Relaxed structures: Fd-3m YRh2(111) on P63/mmc NbSe2(0001)

3 cells of YRh2(111) on 7 of NbSe2(0001), with [11-2] along [5-4-10]; the film is strained by +0.1% and +0.1% in the plane and +0.0% along its normal. The learned potential PET-MAD placed the film on the substrate, for up to three pairs of terminations. DFT then relaxed up to 6 Å on each side of the interface, with the rest of the substrate held and the rest of the film rigid, and the same atoms of each slab alone.

The interface (14 Nb, 36 Rh, 28 Se and 18 Y atoms), relaxed in r2SCAN+rVV10:
96
Lattice="-1.7333 9.0065 0 -6.9332 -6.0043 0 0 0 35.84" pbc="T T F"
Se -6.942 -4.002 6.592
Se -5.209 -1 6.592
Se -1.742 -1 6.592
Se -6.942 2.002 6.592
Se -3.475 2.002 6.592
Se -5.209 5.004 6.592
Se -1.742 5.004 6.592
Nb -5.206 -3 8.259
Nb -6.939 0.002 8.259
Nb -3.472 0.002 8.259
Nb -0.006 0.002 8.259
Nb -5.206 3.004 8.259
Nb -1.739 3.004 8.259
Nb -3.472 6.006 8.259
Se -6.939 -3.998 9.908
Se -5.206 -0.995 9.908
Se -1.739 -0.995 9.908
Se -6.939 2.007 9.908
Se -3.472 2.007 9.908
Se -5.206 5.009 9.908
Se -1.739 5.009 9.908
Se -6.927 3.987 12.775
Se -6.964 -2.002 12.874
Se -3.39 -1.986 12.909
Se -5.194 0.899 12.906
Se -1.791 1.019 12.912
Se -3.427 4.006 12.878
Se -1.722 6.948 12.875
Nb -5.184 -2.974 14.419
Nb -5.16 2.939 14.417
Nb -1.772 8.965 14.424
Nb -6.956 -0.051 14.565
Nb -3.458 -0.027 14.624
Nb -1.735 3.026 14.564
Nb -3.411 5.976 14.567
Se -6.922 3.984 15.899
Se -3.457 -2.137 16.234
Se -5.285 1.034 16.234
Se -1.634 1.036 16.234
Se -6.8 -2.085 16.265
Se -3.58 3.902 16.256
Se -1.729 7.126 16.273
Y -1.737 4.973 17.993
Y -3.465 -0.027 18.208
Rh -6.156 1.058 18.579
Rh -1.178 1.745 18.585
Y -6.947 3.97 18.569
Rh -4.799 6.109 18.584
Y -5.823 -1.982 19.319
Y -3.997 2.991 19.319
Y -2.34 7.908 19.325
Rh -7.514 -0.025 20.658
Rh -1.452 3.464 20.652
Rh -3.197 5.475 20.667
Rh -3.194 -1.53 20.845
Rh -4.922 0.479 20.846
Rh -2.318 0.976 20.842
Rh -6.695 -4.502 20.879
Rh -6.662 2.424 20.866
Rh -5.747 4.998 20.866
Y -5.8 -2.018 22.524
Y -4.037 2.982 22.524
Y -2.322 7.964 22.526
Rh -1.737 4.979 22.86
Rh -3.477 -0.028 22.956
Rh -6.938 3.972 22.964
Y -6.363 0.974 23.5
Y -1.163 1.975 23.5
Y -4.629 5.978 23.5
Rh -5.491 -3.551 25.134
Rh -7.249 -1.524 25.133
Rh -4.613 -1.012 25.137
Rh -2.049 -0.524 25.133
Rh -3.757 1.453 25.134
Rh -8.079 2.991 25.137
Rh -5.515 3.479 25.133
Rh -2.88 3.991 25.137
Rh -2.024 6.457 25.134
Y -6.365 0.97 26.779
Y -1.165 1.971 26.779
Y -4.632 5.974 26.779
Rh -5.784 -2.03 27.221
Rh -4.051 2.973 27.221
Rh -2.317 7.977 27.221
Y -3.479 -0.03 28.13
Y -6.945 3.973 28.13
Y -1.746 4.974 28.13
Rh -6.952 -3.037 29.294
Rh -4.331 -2.539 29.297
Rh -6.08 -0.518 29.295
Rh -0.881 0.483 29.295
Rh -7.797 1.464 29.297
Rh -5.219 1.967 29.294
Rh -2.597 2.465 29.297
Rh -4.347 4.486 29.295
Rh -3.486 6.97 29.294

The strained slab of Fd-3m YRh2(111) alone (36 Rh and 18 Y atoms), relaxed in r2SCAN+rVV10:
54
Lattice="-1.7333 9.0065 0 -6.9332 -6.0043 0 0 0 25.6" pbc="T T F"
Y -3.466 -0.03 7.189
Y -6.932 3.973 7.189
Y -1.732 4.974 7.189
Rh -6.371 0.976 7.648
Rh -1.171 1.976 7.648
Rh -4.638 5.979 7.648
Y -5.785 -2.028 8.413
Y -4.052 2.975 8.413
Y -2.318 7.979 8.413
Rh -6.673 -4.521 9.844
Rh -3.193 -1.53 9.818
Rh -7.522 -0.019 9.82
Rh -4.94 0.482 9.844
Rh -2.322 0.982 9.82
Rh -6.659 2.473 9.818
Rh -1.46 3.474 9.818
Rh -5.789 4.985 9.819
Rh -3.207 5.486 9.844
Y -5.785 -2.027 11.572
Y -4.051 2.977 11.572
Y -2.318 7.98 11.572
Rh -3.474 -0.026 11.962
Rh -6.94 3.977 11.962
Rh -1.74 4.977 11.962
Y -6.367 0.977 12.533
Y -1.167 1.978 12.533
Y -4.633 5.981 12.533
Rh -5.495 -3.548 14.168
Rh -7.253 -1.522 14.166
Rh -4.617 -1.01 14.17
Rh -2.053 -0.521 14.166
Rh -3.761 1.456 14.168
Rh -8.083 2.993 14.17
Rh -5.519 3.482 14.166
Rh -2.884 3.994 14.17
Rh -2.028 6.459 14.168
Y -6.369 0.973 15.812
Y -1.169 1.973 15.812
Y -4.636 5.976 15.812
Rh -5.788 -2.028 16.254
Rh -4.055 2.976 16.254
Rh -2.321 7.979 16.254
Y -3.483 -0.027 17.164
Y -6.949 3.976 17.164
Y -1.75 4.976 17.164
Rh -6.957 -3.034 18.327
Rh -4.335 -2.536 18.331
Rh -6.085 -0.515 18.329
Rh -0.885 0.485 18.329
Rh -7.801 1.467 18.331
Rh -5.223 1.969 18.327
Rh -2.601 2.467 18.331
Rh -4.351 4.488 18.329
Rh -3.49 6.973 18.327

The interface (14 Nb, 36 Rh, 28 Se and 18 Y atoms), relaxed in r2SCAN+rVV10:
96
Lattice="-1.7333 9.0065 0 -6.9332 -6.0043 0 0 0 38.4" pbc="T T F"
Se -6.942 -4.002 7.372
Se -5.209 -1 7.372
Se -1.742 -1 7.372
Se -6.942 2.002 7.372
Se -3.475 2.002 7.372
Se -5.209 5.004 7.372
Se -1.742 5.004 7.372
Nb -5.206 -3 9.04
Nb -6.939 0.002 9.04
Nb -3.472 0.002 9.04
Nb -0.006 0.002 9.04
Nb -5.206 3.004 9.04
Nb -1.739 3.004 9.04
Nb -3.472 6.006 9.04
Se -6.939 -3.998 10.689
Se -5.206 -0.995 10.689
Se -1.739 -0.995 10.689
Se -6.939 2.007 10.689
Se -3.472 2.007 10.689
Se -5.206 5.009 10.689
Se -1.739 5.009 10.689
Se -5.193 1.003 13.644
Se -3.468 4.048 13.649
Se -1.756 6.986 13.647
Se -6.929 -2.027 13.665
Se -3.424 -2.009 13.65
Se -1.699 1.023 13.666
Se -6.95 4.024 13.666
Nb -5.129 -2.965 15.297
Nb -6.975 -0.013 15.259
Nb -3.413 -0.031 15.261
Nb -5.18 3.048 15.261
Nb -1.793 3.047 15.299
Nb -1.722 8.932 15.298
Nb -3.456 6.008 15.366
Se -5.191 0.999 16.809
Se -6.932 -2.014 16.932
Se -1.702 1.013 16.932
Se -6.938 4.02 16.93
Se -3.443 -1.945 17.067
Se -3.517 3.998 17.075
Se -1.688 6.973 17.072
Rh -7.477 -0.835 19.006
Rh -2.456 -0.021 19.009
Rh -5.672 3.932 19.015
Y -6.93 -3.987 19.168
Y -3.462 6.02 19.174
Y -5.203 1.03 19.525
Rh -6.053 -1.528 21.042
Rh -0.848 -0.474 21.014
Rh -1.722 4.012 21.05
Rh -4.331 -3.477 21.057
Rh -3.484 -1.009 21.104
Rh -7.823 0.553 21.1
Rh -2.565 1.543 21.074
Rh -6.96 3.044 21.083
Rh -4.286 3.528 21.095
Y -6.935 -3.978 22.564
Y -3.469 6.028 22.565
Y -5.204 1.026 22.705
Rh -4.658 -2.01 23.245
Rh -8.118 2.07 23.242
Rh -2.85 3.022 23.246
Y -7.53 -0.978 23.697
Y -2.31 0.015 23.695
Y -5.778 4.042 23.706
Rh -6.652 -5.478 25.368
Rh -5.784 -2.977 25.369
Rh -3.185 -2.476 25.367
Rh -4.918 -0.475 25.368
Rh -6.652 1.527 25.367
Rh -4.051 2.027 25.369
Rh -1.452 2.528 25.367
Rh -3.185 4.529 25.368
Rh -2.317 7.031 25.369
Y -7.519 -0.977 26.987
Y -2.319 0.024 26.987
Y -5.786 4.027 26.987
Rh -6.941 -3.978 27.593
Rh -5.207 1.025 27.593
Rh -3.474 6.029 27.593
Y -4.629 -1.975 27.934
Y -8.095 2.028 27.934
Y -2.896 3.029 27.934
Rh -5.466 -4.495 29.664
Rh -7.22 -2.453 29.672
Rh -2.02 -1.453 29.672
Rh -6.377 0.007 29.673
Rh -3.733 0.509 29.664
Rh -1.177 1.008 29.673
Rh -5.487 2.55 29.672
Rh -4.644 5.011 29.673
Rh -1.999 5.512 29.664
Y -4.609 -1.981 31.058
Y -8.075 2.022 31.058
Y -2.875 3.023 31.058

The strained slab of Fd-3m YRh2(111) alone (36 Rh and 18 Y atoms), relaxed in r2SCAN+rVV10:
54
Lattice="-1.7333 9.0065 0 -6.9332 -6.0043 0 0 0 25.6" pbc="T T F"
Rh -7.483 -0.98 6.774
Rh -2.283 0.021 6.774
Rh -5.749 4.024 6.774
Y -6.92 -3.977 7.192
Y -5.185 1.026 7.192
Y -3.453 6.029 7.192
Rh -6.035 -1.483 8.828
Rh -0.836 -0.482 8.828
Rh -4.302 3.52 8.828
Rh -4.315 -3.479 8.872
Rh -3.45 -0.973 8.871
Rh -7.781 0.524 8.871
Rh -2.581 1.525 8.872
Rh -6.916 3.03 8.871
Rh -1.716 4.03 8.871
Y -6.925 -3.974 10.449
Y -5.192 1.029 10.449
Y -3.459 6.033 10.449
Rh -4.621 -1.97 10.998
Rh -8.088 2.032 10.998
Rh -2.888 3.033 10.998
Y -7.506 -0.971 11.498
Y -2.307 0.03 11.498
Y -5.773 4.033 11.498
Rh -6.644 -5.473 13.146
Rh -5.776 -2.971 13.147
Rh -3.177 -2.47 13.145
Rh -4.91 -0.47 13.146
Rh -6.643 1.532 13.145
Rh -4.042 2.032 13.147
Rh -1.444 2.533 13.145
Rh -3.177 4.534 13.146
Rh -2.309 7.036 13.147
Y -7.511 -0.971 14.765
Y -2.311 0.029 14.765
Y -5.778 4.032 14.765
Rh -6.933 -3.973 15.371
Rh -5.199 1.031 15.371
Rh -3.466 6.034 15.371
Y -4.621 -1.97 15.712
Y -8.087 2.033 15.712
Y -2.887 3.034 15.712
Rh -5.458 -4.489 17.441
Rh -7.212 -2.448 17.449
Rh -2.012 -1.447 17.449
Rh -3.724 0.514 17.441
Rh -5.478 2.555 17.449
Rh -1.991 5.518 17.441
Rh -6.369 0.012 17.45
Rh -1.169 1.013 17.45
Rh -4.636 5.016 17.45
Y -4.6 -1.975 18.836
Y -8.067 2.028 18.836
Y -2.867 3.028 18.836

The interface (14 Nb, 36 Rh, 28 Se and 18 Y atoms), relaxed in r2SCAN+rVV10:
96
Lattice="-1.7333 9.0065 0 -6.9332 -6.0043 0 0 0 38.4" pbc="T T F"
Se -6.942 -4.002 7.241
Se -5.209 -1 7.241
Se -1.742 -1 7.241
Se -6.942 2.002 7.241
Se -3.475 2.002 7.241
Se -5.209 5.004 7.241
Se -1.742 5.004 7.241
Nb -5.206 -3 8.908
Nb -6.939 0.002 8.908
Nb -3.472 0.002 8.908
Nb -0.006 0.002 8.908
Nb -5.206 3.004 8.908
Nb -1.739 3.004 8.908
Nb -3.472 6.006 8.908
Se -6.939 -3.998 10.557
Se -5.206 -0.995 10.557
Se -1.739 -0.995 10.557
Se -6.939 2.007 10.557
Se -3.472 2.007 10.557
Se -5.206 5.009 10.557
Se -1.739 5.009 10.557
Se -3.526 -2.055 13.525
Se -6.929 -2.045 13.527
Se -1.757 0.904 13.52
Se -3.509 3.954 13.516
Se -1.744 6.958 13.536
Se -5.216 0.955 13.553
Se -6.962 3.949 13.577
Nb -1.733 2.911 15.099
Nb -3.517 5.984 15.138
Nb -5.217 -3.058 15.21
Nb -3.486 -0.09 15.18
Nb -6.947 -0.046 15.179
Nb -5.228 2.933 15.189
Nb -1.762 8.936 15.201
Se -7.032 -2.092 16.82
Se -1.803 0.981 16.835
Se -3.397 3.992 16.753
Se -3.455 -2.075 16.894
Se -5.209 0.92 16.903
Se -6.973 3.934 16.936
Se -1.764 6.899 16.852
Y -4.896 3.092 18.835
Y -5.357 -1.29 18.874
Y -0.405 -0.233 18.938
Rh -7.494 0.538 20.631
Rh -2.323 1.596 20.631
Rh -1.411 4.1 20.648
Rh -6.611 -3.853 20.678
Rh -4.042 -3.452 20.664
Rh -3.121 -0.904 20.682
Rh -4.886 1.014 20.724
Rh -3.148 6.102 20.654
Rh -6.776 3.095 20.768
Y -4.031 3.58 22.12
Y -5.793 -1.446 22.192
Y -0.617 -0.429 22.223
Rh -2.879 -2.447 22.759
Rh -6.388 1.529 22.779
Rh -1.178 2.578 22.754
Y -5.202 -4.427 23.335
Y -3.477 0.578 23.32
Y -1.749 5.557 23.284
Rh -6.952 -2.444 24.901
Rh -4.352 -1.943 24.9
Rh -1.753 -1.444 24.901
Rh -6.086 0.058 24.899
Rh -0.886 1.059 24.899
Rh -7.819 2.06 24.9
Rh -5.219 2.559 24.901
Rh -2.619 3.061 24.9
Rh -4.353 5.062 24.899
Y -5.214 -4.445 26.572
Y -3.481 0.558 26.572
Y -1.748 5.562 26.572
Rh -5.793 -1.446 27.055
Rh -0.594 -0.445 27.055
Rh -4.06 3.558 27.055
Y -2.904 -2.444 27.591
Y -6.371 1.558 27.591
Y -1.171 2.559 27.591
Rh -6.375 -5.454 29.226
Rh -5.503 -2.935 29.233
Rh -7.227 -0.946 29.234
Rh -4.642 -0.45 29.226
Rh -2.027 0.054 29.234
Rh -3.77 2.069 29.233
Rh -5.494 4.057 29.234
Rh -2.908 4.553 29.226
Rh -2.037 7.073 29.233
Y -2.896 -2.447 30.829
Y -6.363 1.555 30.829
Y -1.163 2.556 30.829
Rh -5.221 -4.454 31.283
Rh -3.487 0.549 31.283
Rh -1.754 5.553 31.283

The strained slab of Fd-3m YRh2(111) alone (36 Rh and 18 Y atoms), relaxed in r2SCAN+rVV10:
54
Lattice="-1.7333 9.0065 0 -6.9332 -6.0043 0 0 0 25.6" pbc="T T F"
Y -5.881 -1.482 6.779
Y -0.681 -0.481 6.779
Y -4.148 3.522 6.779
Rh -6.724 -3.992 8.194
Rh -4.155 -3.498 8.185
Rh -3.281 -0.97 8.185
Rh -7.621 0.505 8.185
Rh -4.991 1.011 8.194
Rh -2.421 1.506 8.185
Rh -6.747 3.033 8.185
Rh -1.547 4.034 8.185
Rh -3.257 6.015 8.194
Y -5.883 -1.483 9.873
Y -0.683 -0.483 9.873
Y -4.15 3.52 9.873
Rh -2.984 -2.488 10.28
Rh -6.451 1.515 10.28
Rh -1.251 2.516 10.28
Y -5.297 -4.489 10.875
Y -3.563 0.515 10.875
Y -1.83 5.519 10.875
Rh -7.033 -2.487 12.452
Rh -4.433 -1.985 12.451
Rh -1.833 -1.486 12.452
Rh -6.166 0.016 12.45
Rh -0.967 1.017 12.45
Rh -7.899 2.018 12.451
Rh -5.3 2.517 12.452
Rh -2.699 3.018 12.451
Rh -4.433 5.02 12.45
Y -5.295 -4.488 14.123
Y -3.561 0.516 14.123
Y -1.828 5.519 14.123
Rh -5.874 -1.488 14.606
Rh -0.674 -0.487 14.606
Rh -4.141 3.516 14.606
Y -2.985 -2.487 15.142
Y -6.451 1.516 15.142
Y -1.251 2.517 15.142
Rh -6.455 -5.496 16.777
Rh -5.584 -2.977 16.784
Rh -7.307 -0.989 16.785
Rh -4.722 -0.493 16.777
Rh -2.108 0.012 16.785
Rh -3.85 2.027 16.784
Rh -5.574 4.015 16.785
Rh -2.989 4.511 16.777
Rh -2.117 7.03 16.784
Y -2.976 -2.49 18.38
Y -6.443 1.513 18.38
Y -1.243 2.514 18.38
Rh -5.301 -4.497 18.834
Rh -3.568 0.507 18.834
Rh -1.834 5.511 18.834
